Relaxed structures from a DFT study of these cases:
- the reaction Zr(CH3COO)* + CH3COOH(g) → Zr(CH3COO)2* + H* (on O) at a top Zr atom (originally bonded to 6 O) on bare monoclinic ZrO2(-111)
- a top Zr atom (originally bonded to 6 O) carrying 1 CH3COO (the surface has 1 H on its O atoms) on bare monoclinic ZrO2(-111)
- a top Zr atom (originally bonded to 6 O) carrying 2 CH3COO (the surface has 2 H on its O atoms) on bare monoclinic ZrO2(-111)

They can include metastable forms and reference structures, such as a clean host or a free molecule. Learned potentials proposed many of the starting structures, and made any amorphous part.

A slab (C4H8O76Zr36), relaxed in r2SCAN+rVV10 with the first 36 atoms held:
124
Lattice="11.9703 0 0 -4.9808 11.1149 0 0 0 27.5" pbc="T T F"
O 8.003 3.232 6
O 2.352 6.937 6
O -3.298 10.642 6
O 10.682 0.442 6.446
O 5.031 4.147 6.446
O -0.619 7.852 6.446
O 4.436 0.532 6.537
O -1.214 4.237 6.537
O 5.106 7.942 6.537
O 8.232 0.659 6.926
Zr 9.528 2.347 6.899
O 2.582 4.364 6.926
Zr 3.877 6.052 6.899
O -3.069 8.069 6.926
Zr -1.773 9.757 6.899
O 1.8 2.027 7.142
O 8.12 5.732 7.142
O 2.47 9.437 7.142
Zr 3.832 2.599 7.155
Zr -1.819 6.304 7.155
Zr 4.501 10.009 7.155
Zr 6.307 0.128 7.431
Zr 0.589 0.353 7.428
Zr 0.657 3.833 7.431
Zr 6.909 4.058 7.428
Zr 6.976 7.538 7.431
Zr 1.258 7.763 7.428
O 5.876 2.143 7.948
O 0.226 5.848 7.948
O 6.546 9.553 7.948
O -0.562 2.257 8.149
O 5.758 5.962 8.149
O 0.108 9.667 8.149
O 8.593 3.098 8.498
O 2.943 6.803 8.498
O -2.708 10.508 8.498
O 3.772 2.955 9.127
O -1.89 6.63 9.145
O 4.437 10.36 9.144
O 6.698 0.201 9.51
O 1.029 3.917 9.523
O 7.371 7.612 9.517
O 0.247 0.312 9.749
O 6.565 4.011 9.733
O 0.918 7.722 9.725
Zr 6.211 9.488 10.042
Zr 5.565 2.06 10.055
Zr -0.131 5.781 10.077
O 4.261 0.475 10.216
O 4.931 7.884 10.212
O -1.396 4.162 10.287
Zr 6.045 6.001 10.278
Zr 0.4 9.698 10.286
Zr -0.285 2.311 10.356
Zr 8.605 3.541 10.518
Zr 2.966 7.327 10.494
Zr -2.679 11.006 10.485
O 9.738 1.706 10.578
O 4.097 5.442 10.583
O -1.572 9.142 10.558
Zr 2.809 3.853 10.72
Zr 8.433 0.138 10.794
Zr -2.816 7.541 10.778
O 1.793 1.892 11.071
O 8.101 5.557 11.098
O 2.452 9.305 11.088
O 7.295 1.97 11.301
O 1.668 5.701 11.27
O -3.996 9.391 11.293
O 4.555 2.977 11.617
O -1.065 6.705 11.667
O 5.238 10.352 11.667
O 6.075 6.484 12.332
O 0.377 10.124 12.313
O -0.252 2.689 12.425
O 3.285 7.336 12.629
O -2.396 11.068 12.625
O 8.883 3.585 12.68
O 2.48 3.74 12.839
O 8.098 0.056 12.901
O -3.214 7.449 12.867
Zr 1.488 1.752 13.249
Zr 7.813 5.445 13.231
Zr 2.008 5.751 13.344
Zr 2.085 9.259 13.383
Zr -3.621 9.446 13.371
Zr 7.707 2.052 13.589
Zr 4.502 3.269 13.59
Zr 5.209 10.688 13.642
O 0.275 0.119 13.714
O 5.684 1.518 13.663
O 6.488 3.9 13.664
O 0.115 5.142 13.719
O 0.937 7.546 13.668
Zr -1.115 7.036 13.767
Zr 5.029 7.276 13.833
O 6.443 8.85 13.903
Zr -0.528 10.963 13.891
O 9.79 1.526 14.136
Zr -1.294 3.602 14.074
O -2.36 5.465 14.158
O 3.905 5.403 14.291
O -1.768 9.107 14.261
O 3.975 9.117 14.349
O 3.279 1.747 14.373
O 0.994 10.096 14.8
O 0.454 2.595 14.911
O 6.64 6.313 14.93
O 8.618 3.413 15.381
H 6.379 5.543 15.445
H 0.808 2.962 15.723
O 7.464 1.608 15.796
O -0.781 6.673 15.899
C 8.195 2.54 16.215
O -0.902 4.436 16.174
C -0.824 5.62 16.603
C 8.581 2.653 17.651
H 9.671 2.659 17.712
H 8.242 3.614 18.043
C -0.779 5.825 18.095
H 8.163 1.837 18.233
H 0.014 6.528 18.347
H -1.721 6.283 18.405
H -0.644 4.883 18.622

A slab (C4H8O76Zr36), relaxed in r2SCAN+rVV10 with the first 36 atoms held:
124
Lattice="11.9703 0 0 -4.9808 11.1149 0 0 0 27.5" pbc="T T F"
O 8.003 3.232 6
O 2.352 6.937 6
O -3.298 10.642 6
O 10.682 0.442 6.446
O 5.031 4.147 6.446
O -0.619 7.852 6.446
O 4.436 0.532 6.537
O -1.214 4.237 6.537
O 5.106 7.942 6.537
O 8.232 0.659 6.926
Zr 9.528 2.347 6.899
O 2.582 4.364 6.926
Zr 3.877 6.052 6.899
O -3.069 8.069 6.926
Zr -1.773 9.757 6.899
O 1.8 2.027 7.142
O 8.12 5.732 7.142
O 2.47 9.437 7.142
Zr 3.832 2.599 7.155
Zr -1.819 6.304 7.155
Zr 4.501 10.009 7.155
Zr 6.307 0.128 7.431
Zr 0.589 0.353 7.428
Zr 0.657 3.833 7.431
Zr 6.909 4.058 7.428
Zr 6.976 7.538 7.431
Zr 1.258 7.763 7.428
O 5.876 2.143 7.948
O 0.226 5.848 7.948
O 6.546 9.553 7.948
O -0.562 2.257 8.149
O 5.758 5.962 8.149
O 0.108 9.667 8.149
O 8.593 3.098 8.498
O 2.943 6.803 8.498
O -2.708 10.508 8.498
O 3.773 2.958 9.126
O -1.891 6.632 9.144
O 4.437 10.36 9.145
O 6.699 0.202 9.51
O 1.029 3.918 9.522
O 7.371 7.613 9.518
O 0.247 0.313 9.749
O 6.564 4.011 9.735
O 0.917 7.723 9.725
Zr 6.212 9.488 10.042
Zr 5.565 2.061 10.056
Zr -0.132 5.781 10.074
O 4.261 0.475 10.21
O 4.932 7.882 10.209
O -1.398 4.163 10.281
Zr 6.045 6.001 10.281
Zr 0.399 9.7 10.285
Zr -0.285 2.312 10.356
Zr 8.606 3.541 10.519
Zr 2.967 7.329 10.493
Zr -2.678 11.009 10.484
O 9.741 1.703 10.579
O 4.098 5.442 10.586
O -1.573 9.143 10.561
Zr 2.809 3.853 10.719
Zr 8.434 0.138 10.795
Zr -2.818 7.542 10.778
O 1.794 1.895 11.068
O 8.098 5.558 11.1
O 2.451 9.308 11.086
O 7.298 1.968 11.299
O 1.667 5.702 11.268
O -3.998 9.393 11.292
O 4.546 2.967 11.618
O -1.066 6.705 11.666
O 5.239 10.34 11.675
O 6.067 6.49 12.341
O 0.378 10.13 12.312
O -0.249 2.7 12.422
O 3.282 7.342 12.623
O -2.388 11.074 12.623
O 8.903 3.581 12.674
O 2.48 3.746 12.84
O 8.1 0.056 12.903
O -3.213 7.457 12.866
Zr 1.494 1.76 13.245
Zr 7.809 5.434 13.233
Zr 2.005 5.758 13.338
Zr 2.087 9.262 13.378
Zr -3.618 9.456 13.366
Zr 7.711 2.054 13.583
Zr 4.505 3.28 13.592
O 6.488 3.902 13.592
Zr 5.215 10.691 13.649
O 0.274 0.13 13.686
O 5.685 1.525 13.669
O 0.11 5.151 13.719
O 0.935 7.552 13.666
Zr -1.116 7.04 13.761
Zr 5.025 7.265 13.846
Zr -0.523 10.973 13.892
O 6.465 8.864 13.988
O 9.792 1.522 14.141
Zr -1.295 3.604 14.072
O -2.366 5.476 14.162
O 3.904 5.418 14.274
O -1.777 9.114 14.269
O 3.982 9.105 14.342
O 3.28 1.753 14.373
O 0.999 10.099 14.798
O 0.453 2.597 14.908
O 6.674 6.303 14.93
O 8.615 3.424 15.35
H 7.187 6.938 15.441
H 0.799 2.957 15.726
O 7.442 1.641 15.793
O -0.791 6.679 15.903
C 8.159 2.588 16.203
O -0.9 4.441 16.172
C -0.821 5.624 16.603
C 8.479 2.768 17.648
H 9.555 2.914 17.751
H 7.998 3.681 18.002
C -0.775 5.813 18.098
H 8.136 1.918 18.232
H -1.799 5.97 18.448
H -0.198 6.699 18.353
H -0.379 4.929 18.592

A slab (C4H8O76Zr36), relaxed in r2SCAN+rVV10 with the first 36 atoms held:
124
Lattice="11.9703 0 0 -4.9808 11.1149 0 0 0 27.5" pbc="T T F"
O 8.003 3.232 6
O 2.352 6.937 6
O -3.298 10.642 6
O 10.682 0.442 6.446
O 5.031 4.147 6.446
O -0.619 7.852 6.446
O 4.436 0.532 6.537
O -1.214 4.237 6.537
O 5.106 7.942 6.537
O 8.232 0.659 6.926
Zr 9.528 2.347 6.899
O 2.582 4.364 6.926
Zr 3.877 6.052 6.899
O -3.069 8.069 6.926
Zr -1.773 9.757 6.899
O 1.8 2.027 7.142
O 8.12 5.732 7.142
O 2.47 9.437 7.142
Zr 3.832 2.599 7.155
Zr -1.819 6.304 7.155
Zr 4.501 10.009 7.155
Zr 6.307 0.128 7.431
Zr 0.589 0.353 7.428
Zr 0.657 3.833 7.431
Zr 6.909 4.058 7.428
Zr 6.976 7.538 7.431
Zr 1.258 7.763 7.428
O 5.876 2.143 7.948
O 0.226 5.848 7.948
O 6.546 9.553 7.948
O -0.562 2.257 8.149
O 5.758 5.962 8.149
O 0.108 9.667 8.149
O 8.593 3.098 8.498
O 2.943 6.803 8.498
O -2.708 10.508 8.498
O 3.779 2.975 9.12
O -1.885 6.645 9.138
O 4.443 10.367 9.139
O 6.699 0.211 9.512
O 1.02 3.916 9.521
O 7.381 7.615 9.51
O 0.242 0.314 9.744
O 6.57 4.004 9.742
O 0.92 7.736 9.72
Zr 6.223 9.471 10.033
Zr 5.554 2.066 10.052
Zr -0.129 5.799 10.072
O 4.247 0.476 10.156
O 4.933 7.878 10.154
O -1.396 4.168 10.303
Zr 6.064 5.991 10.287
Zr 0.389 9.707 10.281
Zr -0.291 2.313 10.35
Zr 8.609 3.565 10.547
Zr 2.986 7.342 10.49
Zr -2.681 11.019 10.476
O 9.737 1.712 10.597
O 4.125 5.424 10.625
O -1.569 9.16 10.588
Zr 2.803 3.855 10.708
Zr 8.442 0.137 10.771
Zr -2.821 7.537 10.779
O 1.763 1.905 11.069
O 8.133 5.56 11.101
O 2.447 9.314 11.09
O 1.687 5.717 11.232
O 7.296 1.975 11.307
O -3.997 9.399 11.295
O 4.472 2.865 11.623
O -1.07 6.731 11.643
O 5.237 10.312 11.655
O 6.125 6.613 12.279
O 0.413 10.256 12.298
O -0.288 2.675 12.452
O 3.31 7.338 12.608
O -2.401 11.101 12.613
O 8.98 3.542 12.813
O 2.444 3.772 12.826
O 8.149 0.09 12.872
O -3.171 7.493 12.882
Zr 1.49 1.774 13.245
O 6.448 3.919 13.221
Zr 7.753 5.524 13.329
Zr 2.056 5.815 13.292
Zr 2.109 9.281 13.361
Zr -3.601 9.489 13.361
Zr 7.633 2.075 13.499
Zr 4.488 3.341 13.577
O 0.099 5.255 13.559
O 0.946 7.606 13.584
Zr 5.24 10.566 13.632
O 0.257 0.147 13.717
Zr -1.134 7.113 13.755
O 5.713 1.602 13.874
Zr 5.139 7.206 13.891
O 6.475 8.893 13.943
Zr -0.519 10.997 13.898
Zr -1.149 3.8 14.047
O 3.905 5.37 14.242
O -1.745 9.19 14.248
O 3.273 1.769 14.345
O -2.351 5.527 14.28
O 3.989 9.086 14.345
O 9.556 1.279 14.503
O 6.636 6.253 14.794
O 1.027 10.133 14.785
O 0.433 2.631 14.914
H 9.819 1.666 15.351
O 7.612 3.036 15.481
H 0.76 3.025 15.73
O -0.635 6.987 15.831
O 9.748 3.354 16.019
O -0.109 4.838 16.163
C 8.513 3.48 16.254
C -0.208 6.019 16.549
H 7.77 5.224 17.111
C 8.075 4.234 17.466
H 7.201 3.767 17.917
H 0.934 7.189 17.921
C 0.196 6.386 17.953
H 8.888 4.336 18.179
H 0.589 5.526 18.487
H -0.676 6.783 18.476

A slab (C4H8O76Zr36), relaxed in r2SCAN+rVV10 with the first 36 atoms held:
124
Lattice="11.9703 0 0 -4.9808 11.1149 0 0 0 27.5" pbc="T T F"
O 8.003 3.232 6
O 2.352 6.937 6
O -3.298 10.642 6
O 10.682 0.442 6.446
O 5.031 4.147 6.446
O -0.619 7.852 6.446
O 4.436 0.532 6.537
O -1.214 4.237 6.537
O 5.106 7.942 6.537
O 8.232 0.659 6.926
Zr 9.528 2.347 6.899
O 2.582 4.364 6.926
Zr 3.877 6.052 6.899
O -3.069 8.069 6.926
Zr -1.773 9.757 6.899
O 1.8 2.027 7.142
O 8.12 5.732 7.142
O 2.47 9.437 7.142
Zr 3.832 2.599 7.155
Zr -1.819 6.304 7.155
Zr 4.501 10.009 7.155
Zr 6.307 0.128 7.431
Zr 0.589 0.353 7.428
Zr 0.657 3.833 7.431
Zr 6.909 4.058 7.428
Zr 6.976 7.538 7.431
Zr 1.258 7.763 7.428
O 5.876 2.143 7.948
O 0.226 5.848 7.948
O 6.546 9.553 7.948
O -0.562 2.257 8.149
O 5.758 5.962 8.149
O 0.108 9.667 8.149
O 8.593 3.098 8.498
O 2.943 6.803 8.498
O -2.708 10.508 8.498
O 3.765 2.955 9.117
O -1.889 6.626 9.147
O 4.436 10.358 9.146
O 6.695 0.196 9.511
O 1.018 3.916 9.517
O 7.377 7.61 9.517
O 0.242 0.308 9.736
O 6.561 4.006 9.741
O 0.933 7.736 9.726
Zr 6.217 9.476 10.033
Zr 5.558 2.06 10.053
Zr -0.131 5.789 10.07
O 4.258 0.468 10.217
O 4.936 7.881 10.19
Zr -0.293 2.303 10.332
O -1.391 4.167 10.32
Zr 6.062 5.989 10.288
Zr 0.391 9.697 10.288
Zr 2.984 7.338 10.499
Zr -2.683 11.004 10.476
O 9.739 1.697 10.555
Zr 8.599 3.553 10.552
O 4.104 5.44 10.598
O -1.581 9.143 10.557
Zr 2.8 3.859 10.7
Zr 8.435 0.149 10.789
Zr -2.829 7.525 10.79
O 1.767 1.891 11.068
O 8.111 5.551 11.126
O 2.464 9.326 11.119
O 7.279 1.959 11.295
O 1.671 5.71 11.255
O -4.001 9.402 11.292
O 4.491 2.942 11.593
O -1.036 6.743 11.66
O 5.246 10.337 11.665
O 6.079 6.527 12.311
O 0.375 10.095 12.327
O -0.295 2.635 12.436
O 3.285 7.342 12.63
O -2.402 11.076 12.624
O 8.95 3.441 12.698
O 2.437 3.74 12.819
O 8.189 0.127 12.933
O -3.194 7.497 12.869
Zr 1.483 1.754 13.244
Zr 2.046 5.782 13.32
O 6.425 3.872 13.419
Zr 7.712 5.496 13.378
Zr 2.109 9.256 13.382
Zr -3.599 9.466 13.366
O 5.641 1.516 13.597
Zr 7.603 2.086 13.584
Zr 4.444 3.286 13.562
Zr 5.247 10.59 13.629
O 0.264 0.133 13.747
O 0.131 5.179 13.687
Zr -1.106 7.087 13.74
O 0.965 7.567 13.722
Zr 5.114 7.209 13.902
O 6.451 8.889 13.886
Zr -0.522 10.959 13.898
Zr -1.241 3.72 13.976
O -2.32 5.5 14.036
O 3.883 5.351 14.257
O -1.752 9.138 14.28
O 3.26 1.749 14.377
O 3.998 9.11 14.366
O 9.74 1.471 14.53
O 6.627 6.3 14.83
O 1.041 10.15 14.796
O 0.437 2.637 14.894
O 8.358 3.646 15.227
H 9.797 1.503 15.492
H 0.806 2.989 15.706
O 7.102 1.977 15.838
O -0.855 6.661 15.883
C 7.639 3.08 16.119
O -1.051 4.428 16.127
C -1.011 5.612 16.571
H 6.961 4.732 17.214
C 7.432 3.767 17.424
H 8.404 3.978 17.872
H 6.819 3.173 18.095
C -1.172 5.809 18.055
H -2.169 6.222 18.231
H -0.455 6.546 18.415
H -1.07 4.872 18.596

A slab (C4H8O76Zr36), relaxed in r2SCAN+rVV10 with the first 36 atoms held:
124
Lattice="11.9703 0 0 -4.9808 11.1149 0 0 0 27.5" pbc="T T F"
O 8.003 3.232 6
O 2.352 6.937 6
O -3.298 10.642 6
O 10.682 0.442 6.446
O 5.031 4.147 6.446
O -0.619 7.852 6.446
O 4.436 0.532 6.537
O -1.214 4.237 6.537
O 5.106 7.942 6.537
O 8.232 0.659 6.926
Zr 9.528 2.347 6.899
O 2.582 4.364 6.926
Zr 3.877 6.052 6.899
O -3.069 8.069 6.926
Zr -1.773 9.757 6.899
O 1.8 2.027 7.142
O 8.12 5.732 7.142
O 2.47 9.437 7.142
Zr 3.832 2.599 7.155
Zr -1.819 6.304 7.155
Zr 4.501 10.009 7.155
Zr 6.307 0.128 7.431
Zr 0.589 0.353 7.428
Zr 0.657 3.833 7.431
Zr 6.909 4.058 7.428
Zr 6.976 7.538 7.431
Zr 1.258 7.763 7.428
O 5.876 2.143 7.948
O 0.226 5.848 7.948
O 6.546 9.553 7.948
O -0.562 2.257 8.149
O 5.758 5.962 8.149
O 0.108 9.667 8.149
O 8.593 3.098 8.498
O 2.943 6.803 8.498
O -2.708 10.508 8.498
O 3.772 2.967 9.132
O -1.88 6.654 9.124
O 4.439 10.376 9.142
O 6.705 0.214 9.518
O 1.04 3.909 9.519
O 7.359 7.628 9.507
O 0.255 0.327 9.731
O 6.562 4.014 9.736
O 0.907 7.718 9.742
Zr 5.551 2.075 10.048
Zr 6.197 9.487 10.035
Zr -0.085 5.768 10.059
O 4.265 0.462 10.177
O -1.391 4.163 10.246
O 4.916 7.889 10.203
Zr -0.29 2.304 10.327
Zr 6.029 6.021 10.307
Zr 0.418 9.707 10.309
Zr 8.605 3.573 10.495
Zr 2.94 7.306 10.532
Zr -2.664 11.012 10.475
O 9.735 1.728 10.598
O 4.105 5.431 10.599
O -1.544 9.136 10.617
Zr -2.848 7.56 10.711
Zr 8.426 0.134 10.8
Zr 2.798 3.882 10.761
O 1.801 1.891 11.073
O 8.093 5.586 11.069
O 2.466 9.298 11.094
O 7.309 1.996 11.316
O 1.649 5.685 11.307
O -3.997 9.422 11.277
O 4.52 2.895 11.631
O -1.158 6.608 11.608
O 5.269 10.397 11.648
O 6.102 6.59 12.34
O 0.465 10.272 12.323
O -0.216 2.711 12.417
O 3.317 7.313 12.627
O -2.356 11.076 12.615
O 8.969 3.674 12.666
O -3.193 7.487 12.811
O 8.1 0.074 12.892
O 2.471 3.765 12.87
Zr 1.579 1.767 13.202
Zr 7.792 5.523 13.216
O 0.807 7.597 13.314
O 6.545 3.918 13.375
Zr -3.607 9.475 13.362
Zr 7.728 2.079 13.497
Zr 2.13 9.191 13.457
Zr 4.553 3.307 13.589
Zr 2.051 5.773 13.589
Zr -1.146 7.056 13.559
Zr 5.264 10.76 13.605
O 0.334 0.205 13.771
O 0.037 5.254 13.842
Zr -1.305 3.651 13.916
Zr 4.979 7.304 13.898
O 6.498 8.9 13.918
Zr -0.47 10.968 13.91
O 5.805 1.556 13.962
O 9.754 1.609 14.108
O 4.194 5.261 14.099
O -1.74 9.09 14.246
O -2.396 5.527 14.278
O 4.081 9.258 14.28
O 3.312 1.727 14.36
O 6.652 6.32 14.936
O 0.994 10.014 14.853
O 0.642 2.835 14.962
O 2.769 7.232 15.033
H 6.374 5.546 15.44
O 7.98 3.058 15.503
O 1.937 4.559 15.58
C 1.319 3.516 15.84
H 2.589 7.126 15.97
O 10.104 3.486 16.052
C 8.907 3.23 16.353
H 1.75 1.954 17.191
C 1.317 2.956 17.225
H 0.281 2.851 17.549
C 8.536 3.126 17.802
H 1.878 3.588 17.908
H 8.221 2.101 18.008
H 7.679 3.77 18.005
H 9.37 3.395 18.445

A slab (C4H8O76Zr36), relaxed in r2SCAN+rVV10 with the first 36 atoms held:
124
Lattice="11.9703 0 0 -4.9808 11.1149 0 0 0 27.5" pbc="T T F"
O 8.003 3.232 6
O 2.352 6.937 6
O -3.298 10.642 6
O 10.682 0.442 6.446
O 5.031 4.147 6.446
O -0.619 7.852 6.446
O 4.436 0.532 6.537
O -1.214 4.237 6.537
O 5.106 7.942 6.537
O 8.232 0.659 6.926
Zr 9.528 2.347 6.899
O 2.582 4.364 6.926
Zr 3.877 6.052 6.899
O -3.069 8.069 6.926
Zr -1.773 9.757 6.899
O 1.8 2.027 7.142
O 8.12 5.732 7.142
O 2.47 9.437 7.142
Zr 3.832 2.599 7.155
Zr -1.819 6.304 7.155
Zr 4.501 10.009 7.155
Zr 6.307 0.128 7.431
Zr 0.589 0.353 7.428
Zr 0.657 3.833 7.431
Zr 6.909 4.058 7.428
Zr 6.976 7.538 7.431
Zr 1.258 7.763 7.428
O 5.876 2.143 7.948
O 0.226 5.848 7.948
O 6.546 9.553 7.948
O -0.562 2.257 8.149
O 5.758 5.962 8.149
O 0.108 9.667 8.149
O 8.593 3.098 8.498
O 2.943 6.803 8.498
O -2.708 10.508 8.498
O 3.77 2.975 9.133
O -1.886 6.626 9.136
O 4.444 10.374 9.141
O 6.697 0.207 9.518
O 1.043 3.911 9.526
O 7.358 7.624 9.506
O 0.249 0.316 9.739
O 6.565 4.015 9.731
O 0.912 7.709 9.734
Zr 6.202 9.483 10.042
Zr 5.524 2.088 10.09
Zr -0.091 5.761 10.058
O 4.257 0.456 10.188
O 4.908 7.892 10.198
Zr -0.276 2.304 10.335
O -1.385 4.17 10.293
Zr 6.039 6.002 10.282
Zr 0.403 9.707 10.279
Zr 8.605 3.567 10.495
Zr 2.948 7.31 10.517
Zr -2.674 11 10.475
O 9.742 1.72 10.582
O 4.107 5.452 10.631
O -1.571 9.137 10.557
Zr -2.847 7.557 10.731
Zr 8.433 0.136 10.776
Zr 2.851 3.839 10.797
O 1.802 1.882 11.078
O 8.107 5.579 11.071
O 2.444 9.306 11.067
O 7.324 1.982 11.297
O 1.651 5.68 11.32
O -4.008 9.401 11.29
O -1.078 6.723 11.628
O 4.514 2.89 11.654
O 5.249 10.358 11.674
O 6.127 6.629 12.289
O 0.392 10.153 12.321
O -0.234 2.635 12.42
O -2.383 11.05 12.61
O 8.961 3.659 12.674
O 3.19 7.387 12.659
O -3.197 7.467 12.828
O 8.076 0.044 12.875
O 2.469 3.73 12.912
Zr 1.568 1.738 13.214
Zr 7.772 5.492 13.235
O 6.513 3.915 13.251
Zr 2.081 9.247 13.376
Zr -3.615 9.465 13.38
Zr 7.684 2.065 13.463
Zr 1.98 5.734 13.466
O -0.045 5.172 13.64
Zr -1.165 7.013 13.607
Zr 5.222 10.708 13.639
O 0.302 0.176 13.779
Zr 4.539 3.359 13.839
Zr 5.019 7.301 13.797
O 0.873 7.529 13.776
O 5.777 1.534 13.876
Zr -1.326 3.598 13.906
O 6.476 8.892 13.949
Zr -0.506 10.975 13.918
O 9.729 1.55 14.089
O 3.976 5.493 14.11
O -2.419 5.522 14.314
O -1.763 9.086 14.265
O 3.987 9.156 14.332
O 3.282 1.666 14.374
O 1.007 10.081 14.82
O 6.522 6.185 14.886
O 0.642 2.861 14.968
H 6.11 5.4 15.318
O 7.951 3.001 15.464
O 1.793 4.711 15.5
O 5.157 3.719 15.735
C 1.328 3.598 15.798
H 5.884 3.167 16.046
O 10.063 3.45 16.034
C 8.862 3.217 16.327
H 2.383 2.272 17.003
C 1.59 3.014 17.143
H 0.703 2.501 17.512
C 8.447 3.212 17.766
H 1.94 3.774 17.835
H 7.68 3.975 17.911
H 7.99 2.25 18.005
H 9.292 3.402 18.421
